Relaxed surfaces of ZrTe2 (P-3m1)

Miller indices refer to the conventional cell with roughly a = 4.0 Å, c = 6.8 Å. A slab's termination, or an adsorbate's site, needn't be the most stable one. Unless it was free, the lattice is the bulk crystal's, which may come from another functional.

A (0001) slab (4 Te and 2 Zr atoms), relaxed in r2SCAN+rVV10:
6
Lattice="3.991 0 0 -1.9955 3.4563 0 0 0 25.2609" pbc="T T F"
Te 1.996 1.152 7.478
Zr 0 0 9.251
Te 0 2.304 11.018
Te 1.996 1.152 14.243
Zr 0 0 16.01
Te 0 2.304 17.783
